Relaxed structures: P63/mmc Ti(10-10) on I4/mcm Mo5Si3(110)

5 cells of Ti(10-10) on 2 of Mo5Si3(110), with [2-423] along [1-1-1]; the film is strained by +1.3% and −3.2% in the plane and +1.1% along its normal. The learned potential PET-MAD placed the film on the substrate, for up to three pairs of terminations. DFT then relaxed up to 6 Å on each side of the interface, with the rest of the substrate held and the rest of the film rigid, and the same atoms of each slab alone.

The interface (Mo40Si24Ti50), relaxed in r2SCAN+rVV10:
114
Lattice="-2.446 6.8119 0 -9.7839 0 0 0 0 38.4" pbc="T T F"
Si -9.781 3.407 6.861
Si -4.889 3.407 6.861
Mo -7.337 2.183 7.067
Mo -2.445 2.183 7.067
Mo -7.334 4.646 7.068
Mo -2.442 4.646 7.068
Mo -9.781 1.058 7.925
Mo -4.889 1.058 7.925
Mo -9.781 5.76 7.926
Mo -4.889 5.76 7.926
Si -7.341 1.102 9.277
Si -2.449 1.102 9.277
Mo -10.994 3.406 9.273
Mo -8.574 3.409 9.273
Mo -6.102 3.406 9.273
Mo -3.682 3.409 9.273
Si -7.338 5.714 9.279
Si -2.446 5.714 9.279
Mo -9.783 1.009 10.612
Mo -4.891 1.009 10.612
Mo -9.782 5.806 10.611
Mo -4.89 5.806 10.611
Si -9.785 3.407 11.564
Si -4.893 3.407 11.564
Mo -7.337 2.051 11.654
Mo -2.445 2.051 11.654
Mo -7.336 4.763 11.655
Mo -2.444 4.763 11.655
Si -8.561 0 12.661
Si -6.115 0 12.661
Si -3.669 0 12.661
Si -1.223 0 12.661
Mo -9.784 2.048 13.663
Mo -4.892 2.048 13.663
Mo -9.784 4.764 13.663
Mo -4.892 4.764 13.663
Si -7.338 3.406 13.788
Si -2.446 3.406 13.788
Mo -7.338 1.003 14.692
Mo -2.446 1.005 14.691
Mo -7.337 5.809 14.693
Mo -2.446 5.809 14.692
Mo -10.996 3.408 16.045
Mo -8.568 3.406 16.048
Mo -6.107 3.406 16.047
Mo -3.68 3.405 16.044
Si -9.787 1.133 16.084
Si -4.899 1.133 16.097
Si -9.776 5.679 16.098
Si -4.889 5.68 16.087
Mo -7.344 1.026 17.396
Mo -2.455 1.035 17.387
Mo -7.33 5.785 17.397
Mo -2.439 5.783 17.387
Si -7.337 3.408 18.33
Si -2.446 3.412 18.31
Mo -9.77 2.098 18.535
Mo -4.902 4.712 18.54
Mo -4.897 2.144 18.56
Mo -9.784 4.662 18.564
Si -3.674 0.029 19.419
Si -1.225 0.003 19.363
Si -11 6.783 19.418
Si -8.557 6.807 19.373
Ti -2.387 2.019 20.431
Ti -2.5 4.82 20.445
Ti -7.368 1.984 20.485
Ti -7.3 4.815 20.504
Ti -9.818 3.434 21.241
Ti -4.858 3.361 21.224
Ti -9.874 0.826 21.465
Ti -5.005 0.845 21.489
Ti -9.653 5.954 21.481
Ti -4.81 5.99 21.465
Ti -7.333 3.348 22.931
Ti -2.913 1.912 23.134
Ti -1.93 4.719 23.138
Ti -8.21 0.665 23.391
Ti -6.476 6.023 23.386
Ti -5.629 1.383 24.127
Ti -10.037 2.624 24.069
Ti -4.627 4.032 24.058
Ti -9.045 5.305 24.117
Ti -3.666 6.723 24.07
Ti -3.421 0.607 25.734
Ti -7.824 1.969 25.734
Ti -2.442 3.331 25.734
Ti -6.845 4.694 25.734
Ti -11.248 6.056 25.734
Ti -0.728 1.292 26.635
Ti -5.13 2.655 26.635
Ti -9.533 4.017 26.635
Ti -4.152 5.38 26.635
Ti -8.555 6.742 26.635
Ti -8.319 0.605 28.283
Ti -2.938 1.968 28.283
Ti -7.341 3.33 28.283
Ti -1.96 4.692 28.283
Ti -6.363 6.055 28.283
Ti -5.626 1.292 29.176
Ti -10.029 2.654 29.176
Ti -4.648 4.017 29.176
Ti -9.05 5.379 29.176
Ti -3.669 6.742 29.176
Ti -3.429 0.589 30.741
Ti -7.831 1.951 30.741
Ti -2.45 3.314 30.741
Ti -6.853 4.676 30.741
Ti -11.256 6.038 30.741
Ti -0.738 1.281 31.602
Ti -5.141 2.643 31.602
Ti -9.543 4.006 31.602
Ti -4.162 5.368 31.602
Ti -8.565 6.73 31.602

The strained slab of P63/mmc Ti(10-10) alone (Ti50), relaxed in r2SCAN+rVV10:
50
Lattice="-2.446 6.8119 0 -9.7839 0 0 0 0 24" pbc="T T F"
Ti -3.416 0.612 6.547
Ti -7.817 1.975 6.546
Ti -2.44 3.335 6.547
Ti -6.848 4.696 6.547
Ti -11.249 6.059 6.546
Ti -0.729 1.294 7.388
Ti -5.13 2.655 7.386
Ti -9.532 4.017 7.386
Ti -4.152 5.38 7.388
Ti -8.557 6.743 7.389
Ti -8.311 0.612 9
Ti -2.93 1.974 9
Ti -7.332 3.336 9
Ti -1.951 4.699 9
Ti -6.354 6.061 9
Ti -5.62 1.295 9.888
Ti -10.022 2.657 9.889
Ti -4.641 4.019 9.887
Ti -9.043 5.382 9.887
Ti -3.663 6.744 9.887
Ti -3.418 0.609 11.548
Ti -7.821 1.971 11.548
Ti -2.439 3.333 11.548
Ti -6.842 4.696 11.548
Ti -11.245 6.058 11.548
Ti -0.724 1.294 12.449
Ti -5.127 2.657 12.449
Ti -9.53 4.019 12.449
Ti -4.149 5.382 12.449
Ti -8.552 6.744 12.449
Ti -8.316 0.607 14.096
Ti -2.935 1.97 14.096
Ti -7.338 3.332 14.096
Ti -1.957 4.694 14.096
Ti -6.359 6.057 14.096
Ti -5.623 1.294 14.99
Ti -10.026 2.656 14.99
Ti -4.645 4.019 14.99
Ti -9.047 5.381 14.99
Ti -3.666 6.744 14.99
Ti -3.425 0.591 16.555
Ti -7.828 1.953 16.555
Ti -2.447 3.316 16.555
Ti -6.85 4.678 16.555
Ti -11.253 6.04 16.555
Ti -0.735 1.283 17.416
Ti -5.137 2.645 17.416
Ti -9.54 4.008 17.416
Ti -4.159 5.37 17.416
Ti -8.562 6.732 17.416

The interface (Mo40Si24Ti50), relaxed in r2SCAN+rVV10:
114
Lattice="-2.446 6.8119 0 -9.7839 0 0 0 0 38.4" pbc="T T F"
Si -6.119 0 6.587
Si -1.227 0 6.587
Mo -7.311 2.051 7.535
Mo -2.419 2.051 7.535
Si -9.774 3.402 7.473
Si -4.883 3.402 7.473
Mo -7.362 4.764 7.539
Mo -2.47 4.764 7.539
Mo -9.684 1.019 8.45
Mo -4.792 1.019 8.45
Mo -9.881 5.789 8.455
Mo -4.989 5.789 8.455
Si -7.309 1.111 9.847
Si -2.417 1.111 9.847
Mo -10.996 3.398 9.838
Mo -8.571 3.414 9.842
Mo -6.104 3.398 9.838
Mo -3.679 3.414 9.842
Si -7.367 5.704 9.848
Si -2.475 5.704 9.848
Mo -9.785 1.002 11.188
Mo -4.893 1.002 11.188
Mo -9.783 5.812 11.188
Mo -4.891 5.812 11.188
Si -9.784 3.406 12.104
Si -4.892 3.406 12.104
Mo -7.338 2.048 12.23
Mo -2.446 2.048 12.23
Mo -7.338 4.764 12.23
Mo -2.446 4.764 12.23
Si -8.561 0 13.232
Si -6.115 0 13.232
Si -3.669 0 13.232
Si -1.223 0 13.232
Mo -9.784 2.048 14.234
Mo -4.892 2.048 14.234
Mo -9.784 4.764 14.234
Mo -4.892 4.764 14.234
Si -7.354 3.396 14.361
Si -2.466 3.391 14.36
Mo -7.341 0.984 15.271
Mo -2.445 0.979 15.274
Mo -7.339 5.79 15.272
Mo -2.446 5.781 15.272
Si -9.8 1.081 16.573
Si -4.916 1.087 16.58
Mo -6.122 3.407 16.627
Mo -1.227 3.403 16.623
Mo -8.552 3.397 16.664
Mo -3.658 3.392 16.663
Si -9.79 5.65 16.666
Si -4.889 5.643 16.669
Mo -7.31 0.98 17.935
Mo -2.419 0.975 17.932
Mo -7.415 5.781 18.009
Mo -2.508 5.781 18.012
Mo -9.707 2.074 18.838
Mo -4.819 2.077 18.859
Si -2.288 3.301 19.037
Si -7.177 3.304 19.052
Mo -9.821 4.793 19.135
Mo -4.927 4.79 19.143
Si -8.576 0.024 19.932
Si -3.7 0.021 19.901
Ti -1.2 0.567 20.528
Ti -6.079 0.637 20.57
Ti -2.907 4.933 20.857
Ti -7.782 4.967 20.869
Ti -8.316 2.204 21.22
Ti -3.355 2.155 21.22
Ti -10.683 3.351 21.548
Ti -5.831 3.33 21.576
Ti -5.461 6.082 22.142
Ti -10.334 6.03 22.177
Ti -9.93 1.16 23.269
Ti -5.351 0.069 23.422
Ti -8.609 4.077 23.434
Ti -3.281 5.341 23.599
Ti -4.26 2.717 23.659
Ti -7.119 1.94 24.103
Ti -2.6 0.592 24.448
Ti -1.498 3.401 24.363
Ti -6.05 4.727 24.418
Ti -10.4 6.103 24.596
Ti -4.748 1.327 26.05
Ti -9.151 2.689 26.05
Ti -3.77 4.051 26.05
Ti -8.172 5.414 26.05
Ti -2.791 6.776 26.05
Ti -7.436 0.65 26.951
Ti -2.054 2.012 26.951
Ti -6.457 3.375 26.951
Ti -10.86 4.737 26.951
Ti -5.479 6.1 26.951
Ti -9.646 1.325 28.599
Ti -4.265 2.688 28.599
Ti -8.668 4.05 28.599
Ti -3.287 5.412 28.599
Ti -7.69 6.775 28.599
Ti -2.55 0.65 29.492
Ti -6.953 2.012 29.492
Ti -1.572 3.374 29.492
Ti -5.975 4.737 29.492
Ti -10.377 6.099 29.492
Ti -4.756 1.309 31.057
Ti -9.158 2.671 31.057
Ti -3.777 4.034 31.057
Ti -8.18 5.396 31.057
Ti -2.799 6.758 31.057
Ti -7.446 0.638 31.918
Ti -2.065 2.001 31.918
Ti -6.468 3.363 31.918
Ti -10.87 4.726 31.918
Ti -5.489 6.088 31.918

The interface (Mo40Si24Ti50), relaxed in r2SCAN+rVV10:
114
Lattice="-2.446 6.8119 0 -9.7839 0 0 0 0 38.4" pbc="T T F"
Si -8.566 0.002 6.606
Si -6.119 0.004 6.599
Si -3.674 0.002 6.606
Si -1.227 0.004 6.599
Mo -7.336 2.065 7.634
Mo -2.444 2.065 7.634
Si -9.783 3.407 7.62
Si -4.891 3.407 7.62
Mo -7.34 4.755 7.633
Mo -2.448 4.755 7.633
Mo -9.787 1.036 8.611
Mo -4.895 1.036 8.611
Mo -9.783 5.777 8.612
Mo -4.891 5.777 8.612
Si -7.342 1.108 9.993
Si -2.45 1.108 9.993
Mo -8.565 3.407 10.007
Mo -6.115 3.405 10.007
Mo -3.674 3.407 10.007
Mo -1.223 3.405 10.007
Si -7.336 5.706 9.994
Si -2.444 5.706 9.994
Mo -9.784 1.003 11.359
Mo -4.892 1.003 11.359
Mo -9.783 5.81 11.358
Mo -4.891 5.81 11.358
Si -9.784 3.406 12.267
Si -4.892 3.406 12.267
Mo -7.338 2.048 12.392
Mo -2.446 2.048 12.392
Mo -7.338 4.764 12.392
Mo -2.446 4.764 12.392
Si -8.561 0 13.394
Si -6.115 0 13.394
Si -3.669 0 13.394
Si -1.223 0 13.394
Mo -9.792 2.034 14.39
Mo -4.886 2.034 14.404
Mo -9.781 4.778 14.382
Mo -4.889 4.78 14.402
Si -7.324 3.413 14.474
Si -2.449 3.406 14.505
Mo -7.335 1.004 15.423
Mo -2.449 1.005 15.461
Mo -7.339 5.811 15.451
Mo -2.448 5.805 15.454
Mo -8.573 3.376 16.694
Mo -6.106 3.425 16.716
Si -9.855 1.111 16.826
Si -4.82 1.134 16.845
Mo -3.684 3.426 16.761
Mo -1.225 3.393 16.754
Si -9.824 5.625 16.775
Si -4.858 5.714 16.854
Mo -7.329 0.939 17.98
Mo -7.338 5.805 18.151
Mo -2.38 5.938 18.323
Mo -2.495 0.91 18.351
Si -7.373 3.283 18.887
Si -2.455 3.436 18.95
Mo -9.832 2.13 19.169
Mo -4.812 4.745 19.215
Mo -9.568 4.885 19.227
Mo -5.064 2.024 19.276
Ti -7.96 0.735 20.508
Ti -6.499 6.453 20.653
Ti -1.866 4.891 20.908
Ti -1.157 0.114 20.986
Ti -2.873 2.195 21.028
Ti -7.263 3.743 21.189
Ti -9.929 2.772 21.789
Ti -4.593 4.377 21.831
Ti -5.507 1.63 21.942
Ti -9.05 5.663 21.879
Ti -3.164 0.755 23.326
Ti -11.345 6.46 23.297
Ti -2.363 3.629 23.437
Ti -7.768 2.203 23.483
Ti -6.778 5.038 23.499
Ti -0.668 1.634 24.321
Ti -5.043 2.896 24.317
Ti -9.467 4.327 24.286
Ti -4.066 5.596 24.346
Ti -6.04 0.213 24.363
Ti -8.239 0.888 25.987
Ti -2.858 2.25 25.987
Ti -7.261 3.612 25.987
Ti -1.88 4.975 25.987
Ti -6.283 6.337 25.987
Ti -1.143 0.211 26.888
Ti -5.546 1.574 26.888
Ti -9.949 2.936 26.888
Ti -4.568 4.298 26.888
Ti -8.97 5.661 26.888
Ti -3.354 0.886 28.535
Ti -7.757 2.249 28.535
Ti -2.376 3.611 28.535
Ti -6.778 4.974 28.535
Ti -11.181 6.336 28.535
Ti -6.042 0.211 29.429
Ti -0.661 1.573 29.429
Ti -5.064 2.936 29.429
Ti -9.466 4.298 29.429
Ti -4.085 5.66 29.429
Ti -8.247 0.87 30.994
Ti -2.866 2.232 30.994
Ti -7.269 3.595 30.994
Ti -1.888 4.957 30.994
Ti -6.29 6.319 30.994
Ti -1.153 0.2 31.855
Ti -5.556 1.562 31.855
Ti -9.959 2.925 31.855
Ti -4.578 4.287 31.855
Ti -8.981 5.649 31.855
